Relaxed structures from a DFT study of acetic acid adsorbed on hydroxylated bixbyite In2O3(111), with 3.4 bridging OH per nm²

They can include metastable forms and reference structures, such as a clean host or a free molecule. Learned potentials proposed many of the starting structures, and made any amorphous part.

A slab (C2H16In48O80), relaxed in r2SCAN+rVV10 with the first 49 atoms held:
146
Lattice="14.3236 0 0 -7.1618 12.4046 0 0 0 32" pbc="T T F"
H 4.276 0.312 5.001
H 11.913 3.546 5
H 5.291 8.563 5
H 0.086 6.326 5.257
H -1.729 9.163 5.256
H 1.632 9.319 5.257
O 4.125 0.157 5.938
O 12.12 3.493 5.937
O 5.232 8.755 5.94
O -0.043 6.332 6.211
O 1.694 9.202 6.211
O -1.659 9.272 6.21
O 3.449 5.996 6.622
O -3.696 6.417 6.621
O 0.241 12.394 6.621
O 8.838 3.029 6.812
O 5.363 3.233 6.812
O 7.277 6.14 6.812
O 10.528 0.131 6.859
O 2.008 3.218 6.858
O 8.942 9.053 6.859
In -1.904 5.331 7.169
In 3.492 8.091 7.17
In -1.595 11.385 7.169
In 3.666 1.933 7.328
In 7.031 1.986 7.265
In 10.812 2.209 7.328
In 9.084 5.096 7.264
In 5.364 5.319 7.264
In 7 8.26 7.328
In -0.003 8.269 7.389
In 1.7 5.216 7.525
In -3.497 8.32 7.525
In 1.79 11.269 7.525
In 0.347 2.245 7.673
In -5.394 10.978 7.673
In 5.04 11.583 7.672
O 1.87 0.644 7.817
O 12.826 1.298 7.816
O 6.782 10.46 7.818
O -0.257 4.351 8.133
O 3.517 10.007 8.134
O -3.268 10.448 8.133
O 5.279 0.783 8.196
O 11.002 4.181 8.196
O 5.197 7.437 8.195
O -1.653 7.294 8.305
O 1.667 7.327 8.305
O -0.021 10.185 8.306
O 7.328 2.244 9.327
O 5.463 4.938 9.322
O 8.729 5.195 9.338
O 10.549 1.835 9.546
O 3.474 2.354 9.519
O 7.454 8.211 9.523
O 1.938 4.889 9.686
O -3.907 8.273 9.688
O 1.962 11.645 9.708
O 0.298 2.028 9.842
O -5.558 11.141 9.842
O 5.253 11.648 9.851
In 12.551 1.348 10.149
In 2.055 0.872 10.161
In 5.39 1.315 10.183
In 10.503 4.038 10.208
In 5.572 7.073 10.204
In 6.888 10.186 10.163
In 0.006 4.152 10.309
In -3.58 10.332 10.309
In 3.565 10.319 10.337
In 7.166 4.125 10.365
In 3.817 4.233 10.448
In 8.762 1.186 10.502
In 1.79 6.941 10.467
In 8.907 6.98 10.463
In -2.058 7.39 10.455
In 0.274 10.473 10.46
O -0.291 6.257 10.776
O 1.886 9.027 10.819
O -1.609 9.531 10.766
O -1.923 3.387 10.936
O 5.202 9.045 10.938
O -3.268 12.391 10.945
O 6.853 0.077 11.065
O 10.846 5.917 11.134
O 3.773 6.409 11.099
O 5.603 3.044 11.379
O 8.891 3.271 11.385
O 7.001 6.023 11.377
O 12.695 0.95 12.292
O 1.645 0.988 12.303
O 7.21 10.476 12.298
O 0.276 3.96 12.487
O 3.327 4.073 12.451
O 9.035 7.469 12.465
O -3.883 10.192 12.476
O 3.595 10.663 12.522
O 9.07 0.757 12.587
O 1.505 6.975 12.798
O -1.858 7.628 12.794
O 0.339 10.303 12.755
In -0.333 6.054 12.962
In -1.771 9.688 12.952
In -1.666 3.084 13.093
In 2.072 9.093 13.065
In 5.384 9.408 13.108
In -3.714 12.344 13.102
In 7.146 0.063 13.19
In -7.136 12.389 13.22
In 3.516 6.052 13.304
In -3.661 6.341 13.329
In 10.942 0.2 13.376
In 5.208 3.18 13.447
In 1.893 2.942 13.465
In 8.949 2.95 13.462
In 7.286 6.287 13.452
In 8.765 9.284 13.46
O 3.861 8.092 13.68
O -1.986 5.073 13.784
O -1.847 11.617 13.785
O 7.024 2.117 13.886
O 8.958 5.037 13.89
O 5.481 5.226 13.899
O 3.667 1.84 14.037
O 10.904 2.298 13.965
O 6.942 8.296 14.048
O 0.032 1.943 14.397
O -5.466 11.41 14.4
O 5.535 11.428 14.363
O 2.199 4.772 14.707
O -4.085 8.124 14.687
O 1.695 9.34 15.193
H 5.468 11.255 15.31
O 2.691 12.259 15.273
H -0.099 1.955 15.351
H -5.395 11.532 15.352
H 2.449 4.692 15.632
H -4.178 8.002 15.636
H 2.967 11.356 15.77
H 10.005 0.597 15.867
C 2.642 9.213 16.035
H 2.198 7.127 16.283
O 3.409 10.16 16.355
H 3.882 7.604 16.657
C 2.833 7.891 16.727
H 2.589 8.004 17.785

A slab (C2H16In48O80), relaxed in r2SCAN+rVV10 with the first 49 atoms held:
146
Lattice="14.3236 0 0 -7.1618 12.4046 0 0 0 32" pbc="T T F"
H 4.276 0.312 5.001
H 11.913 3.546 5
H 5.291 8.563 5
H 0.086 6.326 5.257
H -1.729 9.163 5.256
H 1.632 9.319 5.257
O 4.125 0.157 5.938
O 12.12 3.493 5.937
O 5.232 8.755 5.94
O -0.043 6.332 6.211
O 1.694 9.202 6.211
O -1.659 9.272 6.21
O 3.449 5.996 6.622
O -3.696 6.417 6.621
O 0.241 12.394 6.621
O 8.838 3.029 6.812
O 5.363 3.233 6.812
O 7.277 6.14 6.812
O 10.528 0.131 6.859
O 2.008 3.218 6.858
O 8.942 9.053 6.859
In -1.904 5.331 7.169
In 3.492 8.091 7.17
In -1.595 11.385 7.169
In 3.666 1.933 7.328
In 7.031 1.986 7.265
In 10.812 2.209 7.328
In 9.084 5.096 7.264
In 5.364 5.319 7.264
In 7 8.26 7.328
In -0.003 8.269 7.389
In 1.7 5.216 7.525
In -3.497 8.32 7.525
In 1.79 11.269 7.525
In 0.347 2.245 7.673
In -5.394 10.978 7.673
In 5.04 11.583 7.672
O 1.87 0.644 7.817
O 12.826 1.298 7.816
O 6.782 10.46 7.818
O -0.257 4.351 8.133
O 3.517 10.007 8.134
O -3.268 10.448 8.133
O 5.279 0.783 8.196
O 11.002 4.181 8.196
O 5.197 7.437 8.195
O -1.653 7.294 8.305
O 1.667 7.327 8.305
O -0.021 10.185 8.306
O 7.331 2.235 9.331
O 5.465 4.94 9.321
O 8.726 5.19 9.338
O 10.549 1.834 9.546
O 3.478 2.35 9.518
O 7.452 8.213 9.527
O 1.94 4.89 9.685
O -3.911 8.27 9.685
O 1.955 11.643 9.708
O 0.305 2.033 9.838
O -5.563 11.143 9.843
O 5.248 11.649 9.848
In 12.559 1.357 10.126
In 2.06 0.874 10.162
In 5.402 1.301 10.191
In 10.501 4.035 10.209
In 5.572 7.072 10.205
In 6.884 10.19 10.165
In 0.009 4.154 10.308
In -3.587 10.329 10.306
In 3.56 10.314 10.323
In 7.167 4.118 10.367
In 3.821 4.229 10.446
In 8.763 1.181 10.514
In 1.791 6.94 10.463
In 8.903 6.978 10.462
In -2.061 7.389 10.453
In 0.268 10.476 10.473
O -0.288 6.261 10.777
O 1.887 9.024 10.811
O -1.617 9.529 10.762
O -1.921 3.395 10.932
O 5.2 9.047 10.938
O -3.265 12.386 10.942
O 6.865 0.077 11.108
O 10.842 5.917 11.132
O 3.77 6.412 11.101
O 5.596 3.045 11.371
O 8.894 3.268 11.392
O 7 6.019 11.375
O 1.656 0.992 12.305
O 12.732 0.966 12.253
O 7.194 10.487 12.308
O 0.284 3.963 12.486
O 3.33 4.079 12.451
O 9.026 7.465 12.466
O -3.9 10.188 12.468
O 3.583 10.666 12.506
O 9.104 0.752 12.589
O 1.498 6.979 12.819
O -1.868 7.62 12.794
O 0.325 10.259 12.76
In -1.788 9.684 12.946
In -0.34 6.051 12.959
In -1.653 3.08 13.089
In 2.068 9.086 13.053
In 5.377 9.421 13.104
In -3.71 12.346 13.102
In -7.126 12.4 13.229
In 7.165 0.052 13.263
In 10.99 0.211 13.293
In 3.519 6.055 13.303
In 10.658 6.337 13.326
In 5.215 3.188 13.441
In 1.902 2.947 13.47
In 8.962 2.934 13.473
In 7.289 6.284 13.45
In 8.757 9.283 13.461
O 3.853 8.101 13.671
O -1.992 5.061 13.78
O -1.866 11.601 13.791
O 7.024 2.147 13.879
O 8.966 5.029 13.889
O 5.48 5.238 13.898
O 3.675 1.846 14.038
O 10.925 2.25 13.971
O 6.931 8.3 14.041
O 5.472 11.516 14.335
O 0.035 1.95 14.392
O -5.476 11.409 14.403
O 2.207 4.782 14.709
O -4.093 8.123 14.688
O 1.168 12.065 15.141
O 1.875 9.626 15.213
H 1.447 11.082 15.23
H 5.212 11.275 15.242
H -0.121 1.946 15.343
H -5.42 11.527 15.357
H 2.444 4.712 15.638
H -4.196 7.997 15.635
C 2.958 9.49 15.945
H 0.767 12.347 15.968
O 3.757 10.409 16.118
H 2.506 7.398 16.192
H 4.181 7.874 16.61
C 3.133 8.167 16.641
H 2.843 8.293 17.688

A slab (C2H16In48O80), relaxed in r2SCAN+rVV10 with the first 49 atoms held:
146
Lattice="14.3236 0 0 -7.1618 12.4046 0 0 0 32" pbc="T T F"
H 4.276 0.312 5.001
H 11.913 3.546 5
H 5.291 8.563 5
H 0.086 6.326 5.257
H -1.729 9.163 5.256
H 1.632 9.319 5.257
O 4.125 0.157 5.938
O 12.12 3.493 5.937
O 5.232 8.755 5.94
O -0.043 6.332 6.211
O 1.694 9.202 6.211
O -1.659 9.272 6.21
O 3.449 5.996 6.622
O -3.696 6.417 6.621
O 0.241 12.394 6.621
O 8.838 3.029 6.812
O 5.363 3.233 6.812
O 7.277 6.14 6.812
O 10.528 0.131 6.859
O 2.008 3.218 6.858
O 8.942 9.053 6.859
In -1.904 5.331 7.169
In 3.492 8.091 7.17
In -1.595 11.385 7.169
In 3.666 1.933 7.328
In 7.031 1.986 7.265
In 10.812 2.209 7.328
In 9.084 5.096 7.264
In 5.364 5.319 7.264
In 7 8.26 7.328
In -0.003 8.269 7.389
In 1.7 5.216 7.525
In -3.497 8.32 7.525
In 1.79 11.269 7.525
In 0.347 2.245 7.673
In -5.394 10.978 7.673
In 5.04 11.583 7.672
O 1.87 0.644 7.817
O 12.826 1.298 7.816
O 6.782 10.46 7.818
O -0.257 4.351 8.133
O 3.517 10.007 8.134
O -3.268 10.448 8.133
O 5.279 0.783 8.196
O 11.002 4.181 8.196
O 5.197 7.437 8.195
O -1.653 7.294 8.305
O 1.667 7.327 8.305
O -0.021 10.185 8.306
O 7.312 2.244 9.328
O 5.44 4.944 9.331
O 8.718 5.218 9.327
O 10.549 1.844 9.524
O 3.491 2.344 9.524
O 7.444 8.217 9.526
O 1.938 4.878 9.698
O -3.911 8.275 9.683
O 1.959 11.644 9.691
O 0.291 2.025 9.848
O -5.559 11.145 9.847
O 5.26 11.648 9.847
In 2.064 0.879 10.154
In 5.421 1.275 10.206
In 12.533 1.349 10.172
In 10.5 4.054 10.208
In 5.555 7.07 10.21
In 6.885 10.184 10.171
In -0.017 4.146 10.307
In -3.581 10.323 10.301
In 3.575 10.339 10.316
In 7.162 4.138 10.355
In 8.762 1.199 10.466
In 3.813 4.211 10.473
In 1.783 6.925 10.459
In 8.897 6.992 10.471
In -2.064 7.393 10.453
In 0.268 10.486 10.454
O -0.296 6.261 10.77
O 1.893 9.023 10.781
O -1.601 9.528 10.767
O -3.26 12.374 10.944
O -1.941 3.392 10.952
O 5.185 9.034 10.952
O 6.88 0.046 11.132
O 10.832 5.938 11.136
O 3.758 6.396 11.149
O 5.606 3.037 11.374
O 8.883 3.33 11.372
O 6.988 6.031 11.378
O 1.715 1.036 12.296
O 12.658 0.957 12.308
O 7.181 10.497 12.299
O 9.13 0.85 12.47
O 0.246 3.978 12.477
O 3.361 4.008 12.499
O 9.01 7.5 12.473
O -3.881 10.155 12.463
O 3.605 10.673 12.492
O 1.488 6.973 12.813
O -1.869 7.626 12.802
O 0.362 10.204 12.812
In -1.769 9.687 12.948
In -0.364 6.047 12.953
In 2.109 9.094 12.961
In -1.699 3.058 13.132
In 5.361 9.437 13.121
In -3.721 12.269 13.084
In 0.028 0.024 13.192
In 7.327 0.004 13.325
In 3.49 6.054 13.341
In 10.641 6.355 13.334
In 8.966 2.958 13.447
In 5.291 3.227 13.437
In 7.291 6.318 13.449
In 10.842 0.18 13.475
In 1.831 2.964 13.461
In 8.745 9.318 13.494
O -1.808 11.63 13.743
O -2.019 5.063 13.773
O 3.784 8.146 13.768
O 7.044 2.129 13.888
O 8.947 5.052 13.883
O 5.469 5.272 13.896
O 10.884 2.27 14.039
O 6.906 8.321 14.046
O 3.707 1.827 14.123
O -5.455 11.457 14.332
O 0.061 1.954 14.366
O 5.479 11.479 14.388
O 2.19 4.765 14.705
O -4.115 8.131 14.692
O 1.916 11.907 14.692
H 3.594 1.706 15.154
H -5.486 11.892 15.229
H 0.228 1.698 15.296
H 5.592 11.405 15.343
H 2.408 4.672 15.638
H -4.176 8.04 15.647
H 1.852 12.044 15.642
O 1.333 0.634 16.404
O 3.278 1.742 16.596
C 2.215 1.262 17.068
C 1.959 1.44 18.547
H 0.959 1.846 18.701
H 1.98 0.46 19.026
H 2.705 2.084 19.006

A slab (C2H16In48O80), relaxed in r2SCAN+rVV10 with the first 49 atoms held:
146
Lattice="14.3236 0 0 -7.1618 12.4046 0 0 0 32" pbc="T T F"
H 4.276 0.312 5.001
H 11.913 3.546 5
H 5.291 8.563 5
H 0.086 6.326 5.257
H -1.729 9.163 5.256
H 1.632 9.319 5.257
O 4.125 0.157 5.938
O 12.12 3.493 5.937
O 5.232 8.755 5.94
O -0.043 6.332 6.211
O 1.694 9.202 6.211
O -1.659 9.272 6.21
O 3.449 5.996 6.622
O -3.696 6.417 6.621
O 0.241 12.394 6.621
O 8.838 3.029 6.812
O 5.363 3.233 6.812
O 7.277 6.14 6.812
O 10.528 0.131 6.859
O 2.008 3.218 6.858
O 8.942 9.053 6.859
In -1.904 5.331 7.169
In 3.492 8.091 7.17
In -1.595 11.385 7.169
In 3.666 1.933 7.328
In 7.031 1.986 7.265
In 10.812 2.209 7.328
In 9.084 5.096 7.264
In 5.364 5.319 7.264
In 7 8.26 7.328
In -0.003 8.269 7.389
In 1.7 5.216 7.525
In -3.497 8.32 7.525
In 1.79 11.269 7.525
In 0.347 2.245 7.673
In -5.394 10.978 7.673
In 5.04 11.583 7.672
O 1.87 0.644 7.817
O 12.826 1.298 7.816
O 6.782 10.46 7.818
O -0.257 4.351 8.133
O 3.517 10.007 8.134
O -3.268 10.448 8.133
O 5.279 0.783 8.196
O 11.002 4.181 8.196
O 5.197 7.437 8.195
O -1.653 7.294 8.305
O 1.667 7.327 8.305
O -0.021 10.185 8.306
O 7.313 2.244 9.328
O 5.44 4.944 9.331
O 8.718 5.218 9.327
O 10.549 1.844 9.524
O 3.491 2.344 9.524
O 7.444 8.217 9.526
O 1.938 4.878 9.698
O -3.911 8.275 9.683
O 1.959 11.644 9.691
O 0.291 2.025 9.848
O -5.559 11.145 9.847
O 5.26 11.648 9.847
In 2.064 0.879 10.154
In 5.421 1.275 10.205
In 12.533 1.349 10.172
In 10.5 4.054 10.208
In 5.555 7.07 10.21
In 6.885 10.184 10.171
In -0.017 4.146 10.307
In -3.581 10.323 10.301
In 3.575 10.339 10.316
In 7.162 4.138 10.355
In 8.762 1.199 10.466
In 3.813 4.211 10.473
In 1.783 6.925 10.459
In 8.897 6.993 10.471
In -2.064 7.393 10.453
In 0.268 10.486 10.454
O -0.296 6.262 10.77
O 1.893 9.023 10.781
O -1.601 9.528 10.767
O -3.26 12.374 10.944
O -1.941 3.392 10.952
O 5.185 9.034 10.953
O 6.88 0.046 11.132
O 10.832 5.938 11.136
O 3.758 6.396 11.149
O 5.606 3.037 11.374
O 8.883 3.33 11.372
O 6.988 6.031 11.378
O 1.715 1.036 12.296
O 12.658 0.957 12.308
O 7.181 10.497 12.3
O 9.13 0.85 12.47
O 0.246 3.978 12.477
O 3.36 4.008 12.498
O 9.009 7.5 12.473
O -3.881 10.155 12.464
O 3.605 10.673 12.492
O 1.488 6.973 12.814
O -1.87 7.626 12.802
O 0.362 10.204 12.812
In -1.769 9.687 12.948
In -0.365 6.047 12.953
In 2.109 9.094 12.961
In -1.699 3.058 13.132
In 5.361 9.437 13.121
In -3.721 12.269 13.085
In 0.027 0.024 13.192
In 7.327 0.004 13.325
In 3.49 6.054 13.341
In 10.641 6.355 13.334
In 8.966 2.958 13.447
In 5.291 3.227 13.436
In 7.29 6.318 13.449
In 10.842 0.181 13.475
In 1.831 2.964 13.461
In 8.744 9.318 13.494
O -1.808 11.63 13.743
O -2.019 5.063 13.773
O 3.784 8.146 13.768
O 7.044 2.129 13.888
O 8.947 5.053 13.883
O 5.469 5.272 13.896
O 10.884 2.27 14.039
O 6.906 8.321 14.046
O 3.707 1.827 14.123
O -5.455 11.457 14.333
O 0.06 1.955 14.365
O 5.479 11.479 14.388
O 2.192 4.763 14.706
O -4.116 8.132 14.692
O 1.915 11.907 14.692
H 3.591 1.711 15.153
H -5.486 11.892 15.229
H 0.228 1.698 15.294
H 5.592 11.405 15.343
H 2.418 4.665 15.637
H -4.176 8.04 15.647
H 1.852 12.044 15.642
O 1.327 0.641 16.403
O 3.265 1.761 16.594
C 2.202 1.281 17.065
C 1.931 1.483 18.539
H 0.959 1.963 18.667
H 1.866 0.508 19.023
H 2.708 2.079 19.009

A slab (C2H16In48O80), relaxed in r2SCAN+rVV10 with the first 49 atoms held:
146
Lattice="14.3236 0 0 -7.1618 12.4046 0 0 0 32" pbc="T T F"
H 4.276 0.312 5.001
H 11.913 3.546 5
H 5.291 8.563 5
H 0.086 6.326 5.257
H -1.729 9.163 5.256
H 1.632 9.319 5.257
O 4.125 0.157 5.938
O 12.12 3.493 5.937
O 5.232 8.755 5.94
O -0.043 6.332 6.211
O 1.694 9.202 6.211
O -1.659 9.272 6.21
O 3.449 5.996 6.622
O -3.696 6.417 6.621
O 0.241 12.394 6.621
O 8.838 3.029 6.812
O 5.363 3.233 6.812
O 7.277 6.14 6.812
O 10.528 0.131 6.859
O 2.008 3.218 6.858
O 8.942 9.053 6.859
In -1.904 5.331 7.169
In 3.492 8.091 7.17
In -1.595 11.385 7.169
In 3.666 1.933 7.328
In 7.031 1.986 7.265
In 10.812 2.209 7.328
In 9.084 5.096 7.264
In 5.364 5.319 7.264
In 7 8.26 7.328
In -0.003 8.269 7.389
In 1.7 5.216 7.525
In -3.497 8.32 7.525
In 1.79 11.269 7.525
In 0.347 2.245 7.673
In -5.394 10.978 7.673
In 5.04 11.583 7.672
O 1.87 0.644 7.817
O 12.826 1.298 7.816
O 6.782 10.46 7.818
O -0.257 4.351 8.133
O 3.517 10.007 8.134
O -3.268 10.448 8.133
O 5.279 0.783 8.196
O 11.002 4.181 8.196
O 5.197 7.437 8.195
O -1.653 7.294 8.305
O 1.667 7.327 8.305
O -0.021 10.185 8.306
O 7.304 2.249 9.325
O 5.438 4.944 9.327
O 8.703 5.208 9.319
O 10.558 1.841 9.512
O 3.48 2.339 9.526
O 7.446 8.217 9.521
O 1.943 4.88 9.686
O -3.903 8.287 9.697
O 1.953 11.645 9.688
O 0.29 2.021 9.843
O -5.544 11.132 9.856
O 5.264 11.646 9.85
In 2.052 0.87 10.148
In 5.414 1.288 10.204
In 12.538 1.345 10.166
In 10.499 4.046 10.201
In 5.556 7.072 10.206
In 6.893 10.182 10.175
In 0.001 4.138 10.311
In -3.559 10.326 10.334
In 3.571 10.338 10.318
In 8.766 1.208 10.434
In 7.153 4.139 10.366
In 3.812 4.219 10.463
In 1.778 6.929 10.456
In 8.898 6.983 10.454
In -2.064 7.383 10.463
In 0.257 10.493 10.457
O -0.286 6.241 10.759
O 1.88 9.034 10.786
O -1.597 9.543 10.815
O -1.934 3.381 10.945
O 5.193 9.041 10.948
O -3.265 12.386 10.956
O 6.88 0.062 11.142
O 10.811 5.918 11.114
O 3.754 6.431 11.134
O 5.592 3.042 11.375
O 8.881 3.322 11.36
O 6.979 6.03 11.375
O 12.653 0.94 12.311
O 1.621 0.991 12.291
O 7.202 10.479 12.318
O 9.203 0.858 12.42
O 8.998 7.492 12.447
O 0.265 3.948 12.488
O 3.324 4.075 12.465
O 3.609 10.661 12.499
O -3.814 10.221 12.561
O -1.898 7.563 12.709
O 1.472 6.992 12.811
O 0.361 10.249 12.823
In -0.365 6.032 12.951
In 2.097 9.094 12.963
In -1.728 9.62 13.039
In -1.691 3.057 13.109
In 5.363 9.403 13.11
In -3.758 12.368 13.074
In 7.153 12.398 13.212
In 7.437 0.046 13.282
In 3.493 6.057 13.329
In 10.636 6.338 13.322
In 8.989 2.97 13.437
In 5.239 3.161 13.446
In 7.275 6.29 13.45
In 10.869 0.179 13.467
In 1.885 2.949 13.469
In 8.773 9.276 13.491
O -2.014 5.042 13.776
O 3.774 8.142 13.777
O -1.765 11.77 13.768
O 7.08 2.122 13.862
O 8.947 5.045 13.862
O 5.464 5.229 13.891
O 3.664 1.832 14.027
O 6.906 8.301 14.04
O 10.902 2.267 14.05
O 0.038 1.935 14.403
O -5.494 11.42 14.407
O 5.472 11.458 14.409
O 2.177 4.788 14.703
O -4.23 7.997 14.728
O 1.948 11.927 14.69
H -1.709 11.615 14.776
H -3.462 8.362 15.187
O -1.583 9.116 15.166
H -0.103 1.95 15.356
H 5.536 11.333 15.362
H -5.416 11.552 15.358
H 2.367 4.753 15.645
H 1.839 12.139 15.622
C -1.324 9.864 16.181
O -1.366 11.108 16.184
H 0.034 8.662 17.287
C -0.944 9.125 17.438
H -1.652 8.318 17.625
H -0.898 9.802 18.286

A slab (C2H16In48O80), relaxed in r2SCAN+rVV10 with the first 49 atoms held:
146
Lattice="14.3236 0 0 -7.1618 12.4046 0 0 0 32" pbc="T T F"
H 4.276 0.312 5.001
H 11.913 3.546 5
H 5.291 8.563 5
H 0.086 6.326 5.257
H -1.729 9.163 5.256
H 1.632 9.319 5.257
O 4.125 0.157 5.938
O 12.12 3.493 5.937
O 5.232 8.755 5.94
O -0.043 6.332 6.211
O 1.694 9.202 6.211
O -1.659 9.272 6.21
O 3.449 5.996 6.622
O -3.696 6.417 6.621
O 0.241 12.394 6.621
O 8.838 3.029 6.812
O 5.363 3.233 6.812
O 7.277 6.14 6.812
O 10.528 0.131 6.859
O 2.008 3.218 6.858
O 8.942 9.053 6.859
In -1.904 5.331 7.169
In 3.492 8.091 7.17
In -1.595 11.385 7.169
In 3.666 1.933 7.328
In 7.031 1.986 7.265
In 10.812 2.209 7.328
In 9.084 5.096 7.264
In 5.364 5.319 7.264
In 7 8.26 7.328
In -0.003 8.269 7.389
In 1.7 5.216 7.525
In -3.497 8.32 7.525
In 1.79 11.269 7.525
In 0.347 2.245 7.673
In -5.394 10.978 7.673
In 5.04 11.583 7.672
O 1.87 0.644 7.817
O 12.826 1.298 7.816
O 6.782 10.46 7.818
O -0.257 4.351 8.133
O 3.517 10.007 8.134
O -3.268 10.448 8.133
O 5.279 0.783 8.196
O 11.002 4.181 8.196
O 5.197 7.437 8.195
O -1.653 7.294 8.305
O 1.667 7.327 8.305
O -0.021 10.185 8.306
O 7.312 2.264 9.322
O 5.454 4.962 9.337
O 8.711 5.223 9.326
O 10.543 1.833 9.52
O 3.48 2.351 9.524
O 7.454 8.219 9.544
O 1.944 4.886 9.689
O -3.909 8.282 9.707
O 1.954 11.639 9.686
O 0.288 2.022 9.842
O 5.252 11.65 9.842
O -5.556 11.131 9.852
In 6.876 10.196 10.148
In 2.054 0.873 10.164
In 5.406 1.291 10.205
In 12.536 1.344 10.161
In 10.486 4.012 10.183
In 5.569 7.077 10.207
In -0.002 4.14 10.309
In -3.561 10.333 10.337
In 3.56 10.335 10.309
In 8.744 1.19 10.448
In 7.163 4.144 10.365
In 3.819 4.224 10.463
In 1.785 6.929 10.456
In 8.909 6.995 10.496
In -2.051 7.407 10.46
In 0.251 10.485 10.467
O -0.295 6.248 10.768
O 1.887 9.024 10.775
O -1.605 9.525 10.819
O -1.94 3.38 10.945
O 5.187 9.046 10.936
O -3.278 12.388 10.939
O 6.883 0.066 11.097
O 10.827 5.898 11.065
O 3.77 6.435 11.135
O 5.601 3.052 11.377
O 8.881 3.332 11.38
O 7.037 6.064 11.383
O 12.64 0.932 12.304
O 1.641 1.005 12.3
O 7.149 10.519 12.291
O 9.129 0.847 12.452
O 0.271 3.949 12.477
O 3.331 4.09 12.465
O -3.872 10.188 12.525
O 3.593 10.666 12.486
O 9.122 7.477 12.576
O 1.478 6.985 12.797
O -1.94 7.551 12.761
O 0.364 10.224 12.783
In -0.35 6.031 12.954
In 2.08 9.094 12.963
In -1.677 3.018 13.102
In 5.321 9.419 13.093
In -1.751 9.656 13.07
In -3.683 12.364 13.109
In -0.006 0.03 13.22
In 10.688 6.163 13.189
In 7.321 0.019 13.299
In 3.494 6.065 13.328
In 8.961 2.922 13.448
In 8.676 9.374 13.372
In 10.825 0.169 13.466
In 1.895 2.95 13.46
In 5.23 3.167 13.452
In 7.287 6.277 13.458
O -1.781 11.707 13.679
O -1.983 5 13.784
O 3.757 8.15 13.784
O 7.051 2.134 13.898
O 8.972 5.028 13.888
O 5.476 5.241 13.89
O 3.661 1.865 14.049
O 10.892 2.257 14.038
O 6.882 8.296 13.97
O 0.009 1.965 14.4
O -5.512 11.476 14.366
O 5.458 11.462 14.398
O 2.164 4.806 14.689
O 1.921 11.912 14.694
O -4.718 8.573 15.221
O -1.622 9.235 15.207
H -5.336 11.512 15.313
H -0.133 1.968 15.353
H 5.517 11.342 15.352
H 2.319 4.785 15.637
H 1.856 12.103 15.634
H -4.07 9.274 15.711
H 8.927 8.297 15.846
C -2.053 10.065 16.068
O -3.277 10.242 16.314
H -1.063 11.886 16.401
H -0.062 10.462 16.766
C -1.061 10.886 16.843
H -1.37 10.981 17.883
